Relaxed structures: Pnma SrV2O6(100) on P63/mmc GaS(0001)

1 cell of SrV2O6(100) on 4 of GaS(0001), with [010] along [11-20]; the film is strained by −1.1% and −1.8% in the plane and +1.7% along its normal. The learned potential PET-MAD placed the film on the substrate, for up to three pairs of terminations. DFT then relaxed up to 6 Å on each side of the interface, with the rest of the substrate held and the rest of the film rigid, and the same atoms of each slab alone.

The interface (24 Ga, 48 O, 24 S, 8 Sr and 16 V atoms), relaxed in r2SCAN+rVV10:
120
Lattice="3.5784 0 0 0 12.3959 0 0 0 60.48" pbc="T T F"
S 0 2.069 7.73
S 1.789 5.168 7.73
S 0 8.267 7.73
S 1.789 11.366 7.73
Ga 1.789 1.036 8.811
Ga 0 4.135 8.811
Ga 1.789 7.234 8.811
Ga 0 10.333 8.811
Ga 1.791 1.032 11.256
Ga 0.002 4.131 11.256
Ga 1.791 7.23 11.256
Ga 0.002 10.329 11.256
S 0 2.066 12.333
S 1.789 5.165 12.333
S 0 8.264 12.333
S 1.789 11.363 12.333
S 1.789 1.033 15.484
S 0 4.132 15.484
S 1.789 7.231 15.484
S 0 10.33 15.484
Ga 0 2.066 16.557
Ga 1.789 5.165 16.557
Ga 0 8.264 16.557
Ga 1.789 11.363 16.557
Ga 0 2.066 18.994
Ga 1.789 5.165 18.994
Ga 0 8.264 18.994
Ga 1.789 11.363 18.994
S 1.789 1.033 20.068
S 0 4.132 20.068
S 1.789 7.231 20.068
S 0 10.33 20.068
S 0 2.066 23.219
S 1.789 5.165 23.219
S 0 8.264 23.219
S 1.789 11.363 23.219
Ga 1.789 1.034 24.301
Ga 0 4.133 24.289
Ga 1.789 7.231 24.295
Ga 0 10.328 24.285
Ga 1.79 1.031 26.745
Ga 0.001 4.137 26.724
Ga 1.79 7.234 26.735
Ga 0.001 10.329 26.709
S 0 2.087 27.8
S 1.79 5.166 27.809
S 0.001 8.268 27.802
S 1.791 11.343 27.767
O 0.014 12.371 29.966
V 0.016 0.294 31.513
O 0.016 1.964 31.758
O 1.805 12.23 31.954
O 0.016 5.104 32.554
Sr 1.805 3.302 32.843
O 0.016 11.681 33.417
O 0.016 7.559 33.643
V 1.805 12.108 33.894
V 0.016 5.965 33.973
O 1.805 1.231 34.41
O 1.806 5.645 34.506
O 0.016 3.421 34.729
Sr 0.016 9.425 35.274
O 1.805 11.074 35.264
O 0.016 5.867 36.102
O 1.805 7.949 36.205
V 0.016 3.21 36.368
V 1.805 6.324 36.489
O 0.016 1.595 36.702
O 1.805 3.708 36.733
O 0.017 10.649 37.432
Sr 1.806 0.055 37.7
O 1.806 6.119 38.142
O 0.016 3.971 38.319
O 0.016 8.313 38.557
V 1.805 3.665 38.812
V 0.017 9.861 38.933
O 1.803 2.117 39.188
O 1.806 10.169 39.426
O 0.017 12.324 39.602
Sr 0.016 6.252 40.044
O 1.805 4.451 40.314
O 1.806 7.828 41.036
O 0.017 9.9 41.023
V 0.015 0.108 41.263
V 1.806 9.423 41.396
O 0.015 1.703 41.622
O 1.805 12.026 41.637
O 0.016 5.074 42.35
Sr 1.805 3.274 42.617
O 1.805 9.605 43.057
O 0.017 11.759 43.23
O 0.017 7.416 43.457
V 1.806 12.064 43.727
V 0.015 5.87 43.845
O 1.808 1.214 44.112
O 1.804 5.563 44.342
O 0.016 3.4 44.517
Sr 0.016 9.472 44.959
O 1.806 11.272 45.225
O 0.015 5.833 45.914
O 1.806 7.943 45.949
V 0.015 3.193 46.169
V 1.803 6.327 46.28
O 0.017 1.573 46.464
O 1.804 3.648 46.552
Sr 1.805 0.083 47.409
O 0.016 10.844 47.404
O 1.805 6.109 47.914
O 0.015 3.886 48.142
O 0.019 8.318 48.295
V 1.804 3.566 48.675
V 0.015 9.839 48.8
O 1.805 1.974 49.015
O 1.804 10.272 49.253
Sr 0.014 6.251 49.792
O 1.805 4.432 50.092
O 0.015 9.721 50.757
O 1.804 7.574 50.873
V 1.804 9.232 51.204
O 1.802 9.442 52.759

The strained slab of Pnma SrV2O6(100) alone (48 O, 8 Sr and 16 V atoms), relaxed in r2SCAN+rVV10:
72
Lattice="3.5784 0 0 0 12.3959 0 0 0 36" pbc="T T F"
O 0.018 0.065 6.568
V 0.019 0.306 8.122
O 0.019 1.968 8.44
O 1.808 12.225 8.575
O 0.019 5.1 9.238
Sr 1.808 3.288 9.519
O 0.019 11.664 10.06
O 0.019 7.557 10.314
V 1.808 12.098 10.524
V 0.019 5.965 10.652
O 1.808 1.22 11.045
O 1.808 5.65 11.189
O 0.019 3.419 11.407
Sr 0.019 9.443 11.921
O 1.808 11.078 11.912
O 0.019 5.88 12.777
O 1.808 7.964 12.88
V 0.019 3.202 13.042
V 1.808 6.34 13.158
O 0.019 1.585 13.37
O 1.808 3.696 13.407
O 0.021 10.65 14.099
Sr 1.809 0.056 14.367
O 1.809 6.12 14.809
O 0.019 3.972 14.987
O 0.019 8.313 15.224
V 1.808 3.666 15.479
V 0.021 9.862 15.6
O 1.807 2.118 15.855
O 1.809 10.169 16.093
O 0.02 12.325 16.269
Sr 0.02 6.253 16.712
O 1.809 4.452 16.982
O 1.809 7.829 17.703
O 0.02 9.901 17.691
V 0.019 0.109 17.931
V 1.81 9.424 18.063
O 0.018 1.704 18.29
O 1.808 12.027 18.305
O 0.019 5.075 19.017
Sr 1.808 3.275 19.284
O 1.809 9.605 19.724
O 0.02 11.76 19.897
O 0.02 7.417 20.125
V 1.809 12.065 20.394
V 0.018 5.871 20.513
O 1.812 1.215 20.779
O 1.808 5.564 21.009
O 0.019 3.401 21.184
Sr 0.019 9.473 21.626
O 1.809 11.273 21.893
O 0.019 5.834 22.582
O 1.809 7.944 22.617
V 0.019 3.194 22.836
V 1.807 6.327 22.947
O 0.02 1.574 23.131
O 1.808 3.649 23.22
Sr 1.808 0.083 24.077
O 0.019 10.845 24.071
O 1.808 6.109 24.581
O 0.018 3.887 24.809
O 0.022 8.319 24.963
V 1.807 3.567 25.343
V 0.018 9.839 25.468
O 1.808 1.975 25.682
O 1.808 10.273 25.921
Sr 0.018 6.252 26.46
O 1.808 4.433 26.759
O 0.019 9.722 27.424
O 1.808 7.575 27.541
V 1.808 9.233 27.871
O 1.805 9.442 29.427
